Relaxed structures from a DFT study of one CH4 molecule in organosilicate glass (SiCOH) with one methyl group to each Si (modelled as Si22C22O33H66)

They can include metastable forms, forms that only their symmetry keeps from distorting, and reference structures, such as a clean host or a free molecule. Many lattices were held, and may come from another functional. Learned potentials proposed many of the starting structures, and made any amorphous part.

A cell of the film with one added CH4 (23 C, 70 H, 33 O and 22 Si atoms), relaxed in r2SCAN+rVV10:
148
Lattice="11.7805 -0.0868 0.4694 -0.0951 12.0112 -0.5051 0.4679 -0.5009 11.1745" pbc="T T T"
O 10.96 7.236 0.234
O 1.183 5.663 0.259
O 1.047 10.749 0.365
C 10.705 0.303 0.68
H 11.178 1.29 0.676
H 10.096 3.414 0.724
H 8.01 9.511 0.715
Si 2.634 10.848 0.73
H 2.864 1.27 0.945
Si 2.694 5.755 0.878
H 9.466 5.035 1.037
H 5.71 8.849 1.14
C 8.867 8.983 1.145
H 7.348 11.777 1.15
O 2.976 7.309 1.229
O 7.187 2.793 1.263
C 9.725 4.081 1.51
H 4.356 0.6 1.577
H 10.371 0.098 1.702
C 3.267 0.545 1.659
H 8.476 8.12 1.696
H 9.347 9.658 1.857
O 2.933 9.841 1.97
H 2.758 3.628 2.142
H 5.802 7.364 2.094
C 5.423 8.393 2.094
H 0.97 1.691 2.208
H 10.555 4.274 2.192
Si 3.584 8.379 2.307
Si 8.265 3.34 2.372
C 2.912 4.688 2.366
H 6.163 0.599 2.529
H 6.506 10.954 2.485
C 6.997 -0.099 2.646
H 2.982 0.849 2.67
H 3.948 4.794 2.713
C 0.34 2.196 2.941
H 5.931 8.933 2.9
H 0.611 3.255 2.964
H 7.13 5.449 3.006
H 11.082 2.039 3.078
H 11.416 9.208 3.085
O 8.759 2.043 3.249
H 2.25 4.963 3.194
C 7.361 4.499 3.503
O 9.383 11.637 3.521
Si 8.21 0.624 3.816
H 6.415 4.041 3.814
H 11.612 5.883 3.767
H 9.857 6.134 3.794
H 9.954 8.587 3.874
C 3.105 7.899 4.028
C 10.841 9.209 4.019
H 2.019 7.803 4.134
H 3.566 11.224 4.217
H 3.556 6.938 4.297
H 7.934 4.716 4.41
C 10.709 5.775 4.373
H 4.831 0.525 4.542
Si 10.431 10.92 4.545
Si 0.454 1.462 4.616
H 10.556 4.724 4.633
H 3.453 8.637 4.759
H 11.454 8.735 4.792
H 7.68 8.852 5.013
O 11.898 -0.223 5.083
H 4.181 4.871 5.129
C 4.238 -0.034 5.272
O 7.489 0.865 5.257
O 1.932 1.638 5.253
H 10.807 6.364 5.286
H 0.98 4.871 5.415
H 6.857 10.376 5.386
H 4.835 11.465 5.442
H 1.517 9.899 5.469
H 5.658 5.543 5.844
C 7.328 9.493 5.832
O 11.13 2.122 6.007
O 9.761 10.94 6.041
C 4.696 5.072 6.073
Si 3.108 1.067 6.22
H 7.928 6.601 6.435
H 6.561 8.938 6.38
O 6.42 2.932 6.511
C 1.319 4.978 6.45
H 1.952 5.869 6.502
C 1.2 9.724 6.502
H 4.095 5.785 6.641
Si 7.365 1.635 6.665
H 1.929 4.102 6.691
H 1.316 8.658 6.72
O 3.85 2.388 6.801
Si 8.746 10.004 6.906
Si 4.988 3.52 7.019
H 11.913 9.869 7.035
O 8.797 2.097 7.211
Si 10.378 2.368 7.419
H 8.46 5.201 7.372
C 8.174 6.253 7.445
O 9.593 8.725 7.424
O 2.459 0.259 7.476
O 6.668 0.635 7.74
Si 2.136 10.807 7.653
O 10.525 3.951 7.762
O 11.001 6.543 7.807
H 5.426 7.868 7.899
Si 11.663 5.068 8.047
O 3.591 10.154 8.004
H 7.27 6.317 8.056
Si 9.567 7.257 8.124
O 8.241 10.851 8.209
H 10.929 0.276 8.57
O 5.041 3.851 8.608
H 1.577 7.723 8.635
C 11.038 1.343 8.786
C 5.524 8.234 8.925
H 12.097 1.543 8.978
H 7.709 3.809 8.972
H 2.915 6.609 8.995
O 1.325 11.054 9.037
Si 7.129 -0.14 9.095
H 6.592 8.317 9.159
Si 4.682 9.857 9.174
O 5.77 11.068 9.171
H 2.182 3.01 9.297
C 2.084 7.174 9.435
H 3.026 1.474 9.537
O 12.1 4.907 9.614
H 5.102 7.47 9.587
H 10.48 1.557 9.703
O 9.477 7.454 9.738
C 2.884 2.476 9.948
H 9.121 3.708 10.026
C 8.03 3.762 10.015
Si 4.469 3.404 10.067
H 2.504 7.901 10.133
O 7.649 0.914 10.203
Si 0.904 6.027 10.268
Si 0.463 10.59 10.333
O 11.394 9.167 10.415
H 7.737 4.708 10.489
O 3.962 9.841 10.621
O 5.605 2.497 10.803
Si 7.228 2.348 10.877
H 2.397 2.388 10.926
O 4.237 4.783 10.915
Si 10.444 7.957 10.956
H 10.292 -0.161 11.205

A cell of the film (22 C, 66 H, 33 O and 22 Si atoms), relaxed in r2SCAN+rVV10:
143
Lattice="11.7805 -0.0868 0.4694 -0.0951 12.0112 -0.5051 0.4679 -0.5009 11.1745" pbc="T T T"
O 1.078 5.562 0.013
O 0.853 10.75 0.28
C 10.465 0.214 0.538
H 10.911 1.213 0.546
Si 2.549 5.671 0.715
H 7.903 9.325 0.704
Si 2.437 10.809 0.662
H 5.488 8.918 0.944
H 2.802 1.23 0.957
H 10.223 3.586 1.126
O 2.804 7.226 1.086
C 8.786 8.797 1.079
H 7.259 11.697 1.078
O 7.203 2.723 1.202
H 9.313 5.097 1.229
H 10.111 -0.003 1.552
H 8.435 7.913 1.621
C 3.11 0.467 1.677
H 4.205 0.458 1.674
C 9.605 4.202 1.789
H 5.657 7.366 1.77
H 9.289 9.458 1.787
C 5.251 8.38 1.868
O 2.708 9.746 1.861
H 2.541 3.551 2
H 0.767 1.508 2.087
C 2.696 4.612 2.218
Si 3.421 8.303 2.152
H 6.074 0.576 2.398
Si 8.124 3.296 2.426
H 6.34 10.923 2.391
C 6.877 -0.149 2.554
H 10.244 4.531 2.616
H 3.717 4.711 2.608
H 2.774 0.762 2.673
H 5.779 8.869 2.693
C 0.149 2.043 2.809
H 0.43 3.1 2.794
H 10.888 1.886 2.959
H 2.003 4.904 3.013
H 6.759 5.281 2.955
H 11.255 9.05 3.091
O 8.615 1.987 3.285
O 9.238 11.533 3.438
C 7.062 4.376 3.494
Si 8.07 0.535 3.768
H 6.156 3.843 3.801
C 3.015 7.81 3.888
H 9.768 8.473 3.869
H 1.934 7.702 4.029
C 10.664 9.084 4.013
H 3.488 6.858 4.149
H 3.414 11.181 4.168
H 7.584 4.68 4.408
H 4.67 0.491 4.497
Si 0.272 1.359 4.503
Si 10.272 10.821 4.484
O 11.653 11.677 4.504
H 3.374 8.56 4.602
H 11.255 8.624 4.812
H 7.478 8.861 4.901
H 0.527 4.968 5.048
O 1.748 1.585 5.133
H 4.074 4.852 5.081
C 4.068 -0.063 5.223
O 7.333 0.714 5.211
H 6.626 10.345 5.348
H 1.359 9.877 5.368
H 4.655 11.452 5.414
C 7.128 9.46 5.751
O 10.933 2.014 5.88
C 1.024 5 6.025
H 5.439 5.575 5.951
H 1.679 5.876 6.034
O 9.585 10.889 5.969
Si 2.904 1.034 6.135
H 1.639 4.1 6.115
C 4.5 5.027 6.074
O 6.198 2.819 6.334
H 6.389 8.864 6.293
H 7.673 6.567 6.37
C 1.109 9.63 6.404
Si 7.183 1.563 6.572
H 3.805 5.658 6.634
H 1.36 8.579 6.572
O 3.62 2.363 6.732
Si 8.554 9.957 6.819
Si 4.816 3.436 6.941
H 11.806 9.646 6.99
O 8.603 2.09 7.092
H 8.253 5.146 7.25
Si 10.194 2.32 7.288
O 9.392 8.666 7.317
O 2.224 0.227 7.374
C 7.966 6.195 7.359
O 10.37 3.907 7.589
Si 1.972 10.771 7.561
O 6.503 0.613 7.701
O 10.808 6.499 7.651
Si 11.513 5.036 7.796
H 5.165 7.842 7.856
O 3.46 10.207 7.931
H 7.089 6.241 8.011
Si 9.377 7.196 8.006
O 8.061 10.794 8.131
H 10.718 0.249 8.491
O 4.986 3.698 8.534
H 1.472 7.723 8.489
C 10.849 1.319 8.675
H 11.916 1.504 8.836
H 2.842 6.646 8.84
C 5.366 8.254 8.85
H 7.744 3.781 8.941
O 1.133 10.987 8.932
Si 6.99 -0.163 9.045
H 6.451 8.356 8.966
Si 4.526 9.879 9.116
H 2.165 2.786 9.222
O 5.625 11.083 9.164
O 12.1 4.852 9.31
C 1.981 7.164 9.279
H 3.068 1.301 9.546
H 10.318 1.568 9.598
O 9.305 7.393 9.619
H 5.024 7.517 9.585
C 2.873 2.313 9.911
Si 4.421 3.306 10.01
C 8.021 3.733 9.996
Si 0.819 5.946 10.027
H 2.358 7.878 10.015
O 7.581 0.881 10.125
H 9.113 3.687 10.054
O 11.251 9.072 10.329
H 7.702 4.674 10.462
O 3.771 9.843 10.543
Si 12.052 10.442 10.699
Si 7.206 2.311 10.832
O 5.584 2.479 10.794
O 4.146 4.71 10.801
Si 10.313 7.836 10.825
H 2.37 2.242 10.882
H 10.07 -0.274 11.04
O 11.302 6.585 11.168

A cell of the film (22 C, 66 H, 33 O and 22 Si atoms), relaxed in r2SCAN+rVV10:
143
Lattice="11.7805 -0.0868 0.4694 -0.0951 12.0112 -0.5051 0.4679 -0.5009 11.1745" pbc="T T T"
O 1.071 5.57 0.019
O 0.85 10.751 0.278
C 10.462 0.217 0.542
H 10.909 1.216 0.547
Si 2.542 5.681 0.72
H 7.895 9.323 0.712
Si 2.435 10.815 0.659
H 2.792 1.236 0.943
H 5.481 8.925 0.919
H 10.205 3.578 1.106
O 2.795 7.237 1.089
C 8.78 8.798 1.083
H 7.247 11.697 1.082
O 7.183 2.724 1.205
H 9.292 5.087 1.202
H 10.112 0.002 1.558
H 8.433 7.912 1.626
C 3.104 0.477 1.665
H 4.198 0.471 1.66
H 5.651 7.369 1.736
C 9.591 4.198 1.769
C 5.252 8.385 1.843
H 9.285 9.459 1.789
O 2.71 9.758 1.862
H 2.536 3.564 2.007
H 0.765 1.537 2.091
Si 3.424 8.314 2.147
C 2.692 4.624 2.224
H 6.064 0.575 2.406
Si 8.114 3.296 2.422
H 6.333 10.923 2.399
C 6.868 -0.149 2.56
H 10.237 4.538 2.586
H 3.714 4.724 2.612
H 2.769 0.775 2.661
H 5.791 8.868 2.665
C 0.139 2.064 2.812
H 0.413 3.122 2.805
H 10.88 1.901 2.956
H 2.001 4.917 3.021
H 6.762 5.288 2.956
H 11.266 9.06 3.083
O 8.608 1.987 3.28
O 9.233 11.533 3.436
C 7.062 4.38 3.494
Si 8.065 0.536 3.769
H 6.154 3.852 3.803
C 3.037 7.823 3.888
H 9.781 8.474 3.858
H 1.958 7.702 4.037
C 10.673 9.09 4.004
H 3.524 6.878 4.15
H 3.408 11.2 4.165
H 7.588 4.682 4.407
H 4.659 0.517 4.502
Si 0.259 1.37 4.503
Si 10.274 10.825 4.476
O 11.652 11.686 4.491
H 3.39 8.581 4.597
H 11.265 8.632 4.803
H 7.48 8.887 4.894
O 1.734 1.601 5.136
H 4.069 4.863 5.088
H 0.519 4.979 5.051
C 4.057 -0.043 5.224
O 7.333 0.718 5.215
H 1.363 9.88 5.368
H 6.613 10.353 5.372
H 4.645 11.471 5.415
C 7.131 9.469 5.756
O 10.913 2.009 5.883
C 1.018 5.005 6.027
H 5.436 5.578 5.962
H 1.673 5.881 6.038
O 9.594 10.891 5.965
Si 2.888 1.046 6.138
H 1.633 4.105 6.112
C 4.495 5.033 6.081
O 6.179 2.813 6.335
H 7.701 6.552 6.349
H 6.405 8.854 6.296
C 1.116 9.628 6.404
Si 7.172 1.564 6.575
H 3.802 5.665 6.642
H 1.382 8.581 6.57
O 3.599 2.375 6.741
Si 8.562 9.963 6.819
Si 4.804 3.44 6.946
H 11.811 9.629 6.99
O 8.586 2.102 7.102
Si 10.18 2.323 7.293
H 8.249 5.147 7.272
O 9.396 8.671 7.316
O 2.205 0.236 7.372
C 7.968 6.2 7.352
O 10.365 3.91 7.591
Si 1.966 10.779 7.561
O 6.496 0.608 7.702
O 10.807 6.502 7.664
Si 11.509 5.037 7.8
H 5.141 7.845 7.836
O 3.459 10.23 7.933
H 7.079 6.267 7.984
Si 9.375 7.201 8.008
O 8.076 10.806 8.13
H 10.706 0.252 8.496
O 4.977 3.701 8.539
H 1.448 7.739 8.502
C 10.834 1.323 8.681
H 11.9 1.511 8.844
H 2.819 6.652 8.816
C 5.342 8.245 8.834
H 7.712 3.791 8.948
O 1.122 10.989 8.931
Si 6.992 -0.165 9.046
H 6.427 8.335 8.956
Si 4.522 9.878 9.112
H 2.143 2.819 9.227
O 5.64 11.063 9.167
O 12.099 4.847 9.313
C 1.968 7.168 9.277
H 3.032 1.324 9.539
H 10.3 1.57 9.603
O 9.292 7.403 9.62
H 4.99 7.505 9.56
C 2.848 2.335 9.912
Si 4.406 3.312 10.014
C 7.995 3.739 10.001
Si 0.811 5.948 10.028
H 2.36 7.872 10.015
O 7.57 0.885 10.126
H 9.088 3.695 10.053
O 11.243 9.075 10.333
H 7.677 4.678 10.473
O 3.769 9.844 10.541
Si 12.046 10.444 10.701
Si 7.186 2.312 10.835
O 5.563 2.474 10.795
O 4.14 4.717 10.807
Si 10.304 7.839 10.826
H 2.345 2.262 10.883
H 10.064 -0.27 11.047
O 11.289 6.583 11.162

A cell of the film with one added CH4 (23 C, 70 H, 33 O and 22 Si atoms), relaxed in r2SCAN+rVV10:
148
Lattice="11.9226 0.101 -0.072 0.0994 11.7058 -0.0318 -0.0716 -0.0326 11.9666" pbc="T T T"
O 4.599 4.739 -0.02
O 2.219 3.621 0.121
O 0.763 1.406 0.251
O 6.144 0.173 0.36
Si 4.568 0.58 0.45
O 4.438 2.187 0.46
Si 3.717 3.618 0.76
Si 10.069 10.563 0.817
O 7.009 4.617 1.079
H 3.004 8.744 1.111
O 8.457 10.603 1.078
O 10.563 0.322 1.204
H 4.596 7.97 1.192
H 3.134 6.996 1.368
Si 11.776 1.35 1.519
H 8.385 2.024 1.474
H 8.088 7.47 1.519
H 0.246 5.519 1.585
C 3.584 7.963 1.616
H 11.945 9.205 1.588
Si 7.276 11.596 1.581
H 10.446 8.278 1.686
O 11.118 2.798 1.834
C 10.882 9.268 1.846
O 4.07 11.689 1.805
C 7.829 1.487 2.248
O 9.318 4.627 2.317
Si 7.795 5.18 2.377
C 7.77 7.019 2.462
H 7.009 2.138 2.572
C 3.692 3.959 2.568
C 0.098 5.286 2.646
H 6.76 7.376 2.681
O 6.376 10.84 2.729
Si 10.76 4.062 2.78
H 3.327 4.968 2.781
H 1.374 11.359 2.792
H 10.801 9.501 2.913
C 0.853 0.646 3.013
H 4.712 3.899 2.965
H 8.503 1.346 3.099
H 3.064 3.246 3.113
H 1.062 4.979 3.059
H 11.708 6.306 3.081
H 1.691 1.321 3.215
Si 4.827 11.166 3.165
H 8.428 7.385 3.259
Si 3.638 8.29 3.433
O 7.048 4.514 3.671
O 4.077 9.848 3.697
H 1.212 8.557 3.84
H 0.237 0.599 3.917
O 4.795 7.343 4.105
H 5.147 1.676 4.182
O 10.714 3.525 4.322
C 2.041 8.032 4.327
H 1.789 6.968 4.377
H 8.656 9.848 4.412
C 4.681 0.744 4.514
H 9.772 11.232 4.582
H 3.65 0.97 4.808
C 8.916 10.714 5.024
H 11.507 7.49 5.116
H 8.061 11.392 5.057
Si 7.196 4.794 5.27
H 5.213 0.4 5.407
H 9.755 7.367 5.422
H 2.111 8.401 5.358
O 6.745 6.325 5.569
Si 5.38 7.199 5.619
H 6.33 9.446 5.628
O 8.766 4.708 5.653
Si 10.131 3.843 5.808
H 5.156 3.592 5.941
C 10.733 7.542 5.885
H 9.171 10.387 6.034
H 6.588 2.557 6.101
H 0.131 11.369 6.063
H 9.194 1.596 6.162
C 6.21 3.576 6.233
H 1.888 11.216 6.171
H 10.74 8.553 6.302
C 5.758 8.851 6.349
O 4.256 6.364 6.458
O 11.171 4.799 6.62
H 4.84 9.401 6.588
C 9.812 2.29 6.741
C 0.995 11.555 6.708
H 0.981 0.931 6.891
H 10.731 1.767 7.017
Si 10.999 6.306 7.223
H 6.274 3.824 7.298
H 6.364 8.751 7.254
H 3.748 1.181 7.575
H 9.274 2.527 7.666
H 2.24 4.371 7.821
Si 3.908 6.158 8.034
O 0.961 9.045 7.983
H 3.862 3.694 8.064
O 9.72 6.318 8.239
O 0.423 6.487 8.169
H 8.285 11.375 8.204
H 4.833 11.557 8.176
Si 0.826 10.631 8.293
C 3.187 4.503 8.356
C 4.213 0.776 8.479
O 2.893 7.341 8.487
H 4.968 1.494 8.818
Si 1.338 7.681 8.786
O 5.293 6.357 8.865
O 11.304 11.026 8.914
O 9.897 8.806 9.051
O 7.59 7.568 9.206
O 2.015 11.016 9.333
C 8.497 11.318 9.277
H 2.986 4.393 9.427
Si 9.192 7.365 9.362
H 5.177 9.481 9.391
H 6.04 3.704 9.517
Si 10.012 10.331 9.62
H 8.509 0.636 9.684
Si 2.961 0.471 9.797
H 11.148 2.89 9.756
H 0.187 4.276 9.788
H 7.627 10.877 9.777
Si 6.144 7.285 9.892
O 2.143 1.845 10.09
H 7.719 3.892 10.05
C 5.307 8.868 10.288
C 11.751 3.572 10.367
C 6.7 3.668 10.388
C 1.137 7.881 10.607
H 4.314 8.695 10.712
H 6.688 2.648 10.79
H 0.14 8.225 10.895
C 9.623 6.741 11.042
H 1.857 8.63 10.955
H 5.885 9.452 11.012
H 11.097 4.008 11.13
H 10.7 6.577 11.136
H 1.35 6.941 11.131
O 3.789 11.655 11.128
Si 1.215 2.557 11.223
O 6.388 6.412 11.247
O 10.268 10.211 11.22
H 9.12 5.792 11.252
Si 6.129 4.863 11.671
H 9.317 7.456 11.811

A cell of the film with one added CH4 (23 C, 70 H, 33 O and 22 Si atoms), relaxed in r2SCAN+rVV10:
148
Lattice="11.9226 0.101 -0.072 0.0994 11.7058 -0.0318 -0.0716 -0.0326 11.9666" pbc="T T T"
O 4.645 4.724 -0.026
O 2.253 3.644 0.135
O 0.749 1.462 0.2
O 6.181 0.202 0.307
Si 4.596 0.573 0.39
O 4.445 2.174 0.468
Si 3.755 3.617 0.767
Si 10.12 10.621 0.8
O 7.07 4.602 1.04
O 8.498 10.64 0.997
H 4.319 7.546 1.147
H 2.855 8.543 1.102
O 10.579 0.385 1.219
Si 11.807 1.406 1.497
H 8.394 2.049 1.526
H 2.742 6.821 1.488
H 8.022 7.502 1.516
Si 7.305 11.6 1.529
H 0.312 5.569 1.627
C 3.35 7.72 1.631
H 10.461 8.344 1.709
H 11.968 9.263 1.654
O 4.096 11.602 1.707
O 11.168 2.853 1.847
C 10.895 9.335 1.868
C 7.833 1.471 2.267
O 9.37 4.71 2.282
Si 7.823 5.191 2.348
C 7.704 7.026 2.447
H 7.003 2.097 2.61
C 3.756 3.942 2.574
H 6.669 7.326 2.637
O 6.413 10.794 2.647
C 0.148 5.33 2.684
H 1.39 11.366 2.706
Si 10.79 4.12 2.782
H 3.387 4.942 2.819
C 0.937 0.676 2.942
H 10.775 9.585 2.929
H 4.784 3.882 2.951
H 1.824 1.303 3.075
H 8.499 1.296 3.12
H 3.147 3.212 3.117
H 1.105 5.007 3.107
H 11.762 6.348 3.122
Si 4.845 11.051 3.059
H 8.315 7.424 3.265
Si 3.56 8.166 3.41
O 4.135 9.691 3.524
O 7.106 4.48 3.633
H 0.381 0.67 3.885
H 1.189 8.648 3.954
H 5.009 1.555 4.148
O 4.681 7.182 4.089
O 10.684 3.582 4.318
C 2.008 8.084 4.414
C 4.623 0.577 4.452
H 1.684 7.044 4.53
H 3.578 0.706 4.754
H 1.354 3.023 4.825
Si 7.17 4.735 5.241
H 11.412 7.593 5.153
H 5.187 0.248 5.331
H 2.167 8.488 5.421
O 6.681 6.252 5.542
H 9.674 7.351 5.465
H 6.26 9.348 5.539
H 2.269 4.377 5.553
Si 5.302 7.102 5.595
H 2.888 2.712 5.683
C 1.987 3.327 5.66
O 8.717 4.669 5.708
H 5.104 3.536 5.831
Si 10.117 3.86 5.818
C 10.641 7.583 5.927
H 6.519 2.471 5.96
H 0.137 11.314 5.98
H 9.309 1.556 6.127
C 6.155 3.489 6.133
H 1.896 11.178 6.092
C 5.673 8.779 6.27
H 10.582 8.586 6.36
O 4.212 6.276 6.488
H 4.757 9.343 6.482
H 1.43 3.206 6.59
O 11.135 4.841 6.626
C 1.001 11.533 6.617
H 0.984 0.914 6.749
C 9.881 2.276 6.723
H 10.827 1.804 6.998
H 6.205 3.686 7.209
Si 10.985 6.341 7.244
H 6.263 8.702 7.188
H 3.743 1.273 7.504
H 9.323 2.462 7.648
O 0.988 9.075 7.955
Si 3.936 6.184 8.09
O 0.449 6.523 8.127
H 4.828 11.637 8.081
H 3.834 3.719 8.182
Si 0.848 10.666 8.233
H 8.292 11.325 8.225
H 2.226 4.446 8.265
O 9.753 6.336 8.316
C 4.217 0.858 8.4
O 2.918 7.382 8.494
C 3.263 4.557 8.59
H 4.981 1.568 8.735
O 5.356 6.465 8.831
Si 1.355 7.714 8.765
O 11.331 11.068 8.86
O 9.973 8.828 9.091
O 7.642 7.649 9.259
O 2.037 11.087 9.256
C 8.534 11.319 9.293
Si 9.237 7.407 9.423
H 6.087 3.761 9.459
H 5.223 9.555 9.493
Si 10.074 10.367 9.62
Si 2.984 0.535 9.73
H 8.544 0.654 9.652
H 11.21 3.024 9.697
H 3.288 4.48 9.683
H 0.254 4.405 9.82
H 7.685 10.889 9.835
Si 6.188 7.34 9.915
H 7.76 3.909 10.021
O 2.169 1.901 10.068
C 6.734 3.69 10.339
C 11.804 3.672 10.352
C 5.344 8.903 10.364
C 1.144 7.914 10.583
H 6.702 2.66 10.712
H 4.345 8.713 10.768
H 0.145 8.243 10.877
H 1.854 8.676 10.923
O 3.838 11.694 11.036
H 11.135 4.076 11.12
C 9.645 6.797 11.113
H 1.379 6.981 11.109
H 5.914 9.457 11.118
Si 1.243 2.616 11.201
O 6.41 6.416 11.239
H 10.721 6.637 11.23
O 10.383 10.284 11.214
H 9.141 5.849 11.323
Si 6.17 4.86 11.646
H 9.322 7.517 11.87

A cell of the film with one added CH4 (23 C, 70 H, 33 O and 22 Si atoms), relaxed in r2SCAN+rVV10:
148
Lattice="11.9226 0.101 -0.072 0.0994 11.7058 -0.0318 -0.0716 -0.0326 11.9666" pbc="T T T"
O 0.676 1.402 0.153
O 4.514 4.818 0.158
O 2.194 3.567 0.32
O 6.213 0.265 0.596
Si 4.631 0.646 0.592
O 4.478 2.251 0.629
Si 3.695 3.648 0.94
Si 9.981 10.556 0.854
O 7.025 4.579 0.984
H 2.953 8.84 1.129
O 10.568 0.274 1.239
H 4.591 8.169 1.194
H 3.198 7.091 1.307
H 0.203 5.563 1.414
H 7.954 7.511 1.396
H 11.941 9.181 1.39
O 8.434 10.59 1.369
Si 11.745 1.361 1.464
H 10.466 8.214 1.503
C 3.578 8.075 1.604
O 11.062 2.807 1.74
C 10.892 9.2 1.706
H 8.458 1.993 1.869
Si 7.274 11.61 1.853
O 4.055 11.722 1.896
O 9.318 4.684 2.23
Si 7.783 5.2 2.278
C 7.692 7.038 2.344
C 0.108 5.31 2.475
C 7.878 1.438 2.612
H 6.673 7.348 2.596
C 3.68 4.004 2.745
Si 10.763 4.104 2.662
H 1.089 4.982 2.828
H 10.866 9.356 2.791
H 1.387 11.45 2.786
H 3.333 5.023 2.947
H 11.758 6.322 2.946
O 6.303 10.857 2.943
C 0.877 0.749 2.956
H 7.089 2.104 2.975
H 1.724 1.431 3.081
H 4.706 3.942 3.124
H 8.353 7.438 3.122
H 3.055 3.309 3.313
Si 4.734 11.196 3.294
Si 3.595 8.316 3.434
H 8.546 1.21 3.45
O 7.057 4.553 3.595
H 1.161 8.431 3.806
O 3.944 9.883 3.781
H 0.292 0.764 3.882
O 4.802 7.406 4.067
O 10.757 3.6 4.215
H 4.981 1.716 4.301
H 1.806 6.867 4.34
C 2.006 7.942 4.303
C 4.527 0.778 4.634
H 3.485 0.985 4.9
H 11.389 7.62 5.127
Si 7.231 4.838 5.191
H 2.046 8.307 5.336
H 5.05 0.455 5.541
O 8.808 4.781 5.549
O 6.761 6.359 5.5
H 9.661 7.45 5.52
Si 5.411 7.253 5.57
H 6.418 9.477 5.577
Si 10.172 3.914 5.699
H 5.219 3.617 5.899
C 10.658 7.625 5.939
H 9.231 1.663 6.036
H 6.658 2.588 6.008
C 6.28 3.604 6.167
C 5.836 8.893 6.3
H 0.185 11.455 6.256
O 4.281 6.44 6.421
H 10.672 8.618 6.4
H 1.942 11.354 6.395
O 11.22 4.861 6.511
C 9.85 2.353 6.62
H 4.937 9.466 6.551
H 10.771 1.831 6.89
C 1.028 11.645 6.927
H 0.979 1.016 7.152
H 6.364 3.833 7.235
Si 11.024 6.329 7.198
H 6.446 8.771 7.201
H 9.314 2.582 7.547
H 3.728 1.141 7.634
H 8.517 10.709 7.717
H 2.281 4.44 7.752
H 3.895 3.719 7.883
Si 3.965 6.189 7.995
O 0.476 6.523 8.093
O 1.054 9.089 8.085
H 4.806 11.489 8.181
C 3.25 4.518 8.258
O 9.787 6.225 8.262
C 4.237 0.727 8.509
O 2.943 7.336 8.512
Si 0.879 10.653 8.474
H 5.036 1.422 8.79
O 5.362 6.396 8.802
Si 1.384 7.669 8.803
C 8.52 10.974 8.781
H 8.42 0.357 8.894
O 11.349 10.95 9.109
O 10.07 8.633 9.224
H 7.591 10.596 9.222
H 3.084 4.335 9.325
O 7.681 7.514 9.264
H 5.285 9.509 9.308
Si 9.27 7.224 9.436
H 11.481 3.127 9.493
O 2.053 11.05 9.531
H 5.51 3.744 9.588
Si 9.982 10.219 9.607
H 7.255 3.988 9.746
Si 3.056 0.488 9.903
H 8.946 2.467 9.922
H 0.539 4.462 9.869
Si 6.189 7.297 9.874
O 2.302 1.899 10.195
C 5.397 8.916 10.22
C 6.345 3.721 10.292
C 0.052 3.607 10.35
C 1.155 7.751 10.63
H 4.399 8.78 10.646
H 6.456 2.702 10.671
H 10.081 1.453 10.844
C 9.14 2.001 10.889
H 0.142 8.043 10.917
H 5.989 9.502 10.934
H 11.2 4.085 10.951
H 1.848 8.496 11.035
H 8.326 1.314 11.131
C 9.622 6.485 11.084
H 1.391 6.79 11.103
O 3.845 0.013 11.248
H 9.137 5.508 11.192
H 10.696 6.344 11.229
O 9.893 10.309 11.22
Si 1.274 2.584 11.258
O 6.299 6.434 11.252
H 9.201 2.774 11.657
Si 6.01 4.89 11.676
H 9.249 7.127 11.885
